Relaxed point defects in Zn3BeS4 (R3m)

Each is one defect in a periodic cell, named by the atoms that it adds and removes. Nearby atoms may have rearranged, and its site needn't be the most stable one. Unless it was free, the lattice is the bulk crystal's, which may come from another functional.

One interstitial Cu atom (Be7CuS28Zn21), relaxed in r2SCAN with the lattice free:
57
Lattice="-1.9531 -9.7179 -0.0024 7.4903 -6.4167 0.0181 -5.617 1.0362 12.1668" pbc="T T T"
Zn 1.856 -3.226 0.074
Zn -0.008 -0.029 0.061
S 1.796 -11.863 0.839
S 5.537 -11.867 0.812
S -0.069 -8.648 0.829
S 3.665 -8.639 0.812
S 1.829 -5.406 0.818
S 5.579 -5.373 0.822
S -0.074 -2.21 0.863
Be 3.567 -15.073 2.9
Be 1.891 -11.81 2.936
Be 0.034 -8.57 2.927
Be 3.594 -8.622 2.899
Be -1.958 -5.526 2.893
Be 1.836 -5.404 2.899
Be -0.458 -2.505 2.871
S 1.761 -13.987 3.54
S 3.736 -10.785 3.546
S -1.979 -7.63 3.523
S 5.381 -7.518 3.508
S -0.132 -4.501 3.507
S 0.305 -10.549 3.643
S 1.829 -7.479 3.551
Cu -1.758 -10.953 4.485
Zn 0.011 -4.224 5.825
Zn 1.84 -14.013 5.865
Zn 3.745 -10.775 5.875
Zn -1.882 -7.529 5.852
Zn 1.861 -7.491 5.886
Zn -1.91 -1.155 5.886
Zn 0.185 -10.761 6.015
S -1.89 -9.723 6.649
S -0.034 -12.95 6.721
S -3.786 -6.512 6.691
S -0.019 -6.427 6.694
S 3.755 -6.44 6.731
S -1.892 -3.285 6.74
S 1.961 -9.621 6.807
Zn -1.917 -9.747 9.011
Zn -3.777 -6.509 9.013
Zn -0.008 -6.476 9.017
Zn -3.743 -0.037 9.039
Zn -0.046 -12.98 9.051
Zn 1.885 -9.687 9.12
Zn -1.889 -3.271 9.061
S -1.944 -11.905 9.831
S -3.802 -8.678 9.823
S -0.049 -8.647 9.838
S -5.663 -5.457 9.844
S -1.903 -5.438 9.854
S 1.862 -5.414 9.903
S -3.743 -2.181 9.915
Zn -3.821 -8.682 12.147
Zn -1.958 -11.895 12.152
Zn -0.063 -8.665 12.159
Zn -5.67 -5.459 12.166
Zn -1.905 -5.437 12.174

One Zn vacancy (Be9S36Zn26, net moment 0.5 μB), relaxed in r2SCAN:
71
Lattice="5.5831 9.6703 0 -16.7494 -9.6703 0 -1.861 1.0745 12.1986" pbc="T T T"
Zn -5.595 -3.217 0.001
S -13.027 -5.373 0.826
S -11.158 -2.142 0.828
S -7.455 -2.142 0.833
S -9.307 1.064 0.828
S -5.59 1.07 0.82
S -1.851 1.068 0.819
S -3.722 4.306 0.82
S -0.001 4.297 0.831
S 1.861 7.523 0.831
Be -13.024 -5.374 2.922
Be -11.163 -2.143 2.922
Be -7.449 -2.146 2.925
Be -9.308 1.069 2.922
Be -5.586 1.073 2.919
Be -1.852 1.069 2.922
Be -3.722 4.301 2.919
Be -0.002 4.296 2.928
Be 1.862 7.524 2.928
S -11.165 -4.297 3.548
S -7.444 2.148 3.548
S -3.72 2.148 3.54
S 0 2.148 3.548
S 3.723 8.596 3.548
S -9.305 -1.074 3.553
S -5.584 -1.073 3.55
S -1.863 5.372 3.55
S 1.861 5.372 3.55
Zn -11.166 -4.287 5.884
Zn -5.585 -1.066 5.885
Zn -9.364 -1.041 5.902
Zn -7.454 2.144 5.884
Zn -3.713 2.144 5.877
Zn -0.001 2.081 5.897
Zn -1.869 5.37 5.885
Zn 1.867 5.369 5.886
Zn 3.78 8.631 5.897
S -14.898 -6.45 6.725
S -13.029 -3.214 6.725
S -9.305 -3.214 6.729
S -7.452 -0.005 6.729
S -3.716 -0.004 6.723
S -5.582 3.223 6.717
S -1.855 3.22 6.723
S -0.002 6.448 6.721
S -11.168 0.001 6.791
Zn -5.584 3.224 9.039
Zn -0.002 6.448 9.041
Zn -14.903 -6.522 9.057
Zn -12.97 -3.174 9.057
Zn -9.366 -3.174 9.062
Zn -7.517 0.028 9.062
Zn -3.651 0.028 9.056
Zn -1.85 3.148 9.056
S -11.169 -2.033 9.85
S -9.407 1.019 9.85
S -1.762 1.017 9.845
S -13.037 -5.367 9.862
S -7.449 -2.146 9.878
S -5.583 1.065 9.864
S -3.714 4.302 9.864
S -0.002 4.295 9.873
S 1.862 7.525 9.873
Zn -11.167 -2.142 12.126
Zn -9.312 1.071 12.126
Zn -1.853 1.07 12.122
Zn -16.75 -5.385 12.194
Zn -14.878 -2.142 12.194
Zn -5.583 1.079 12.187
Zn -7.441 4.296 12.185
Zn -3.726 4.295 12.187
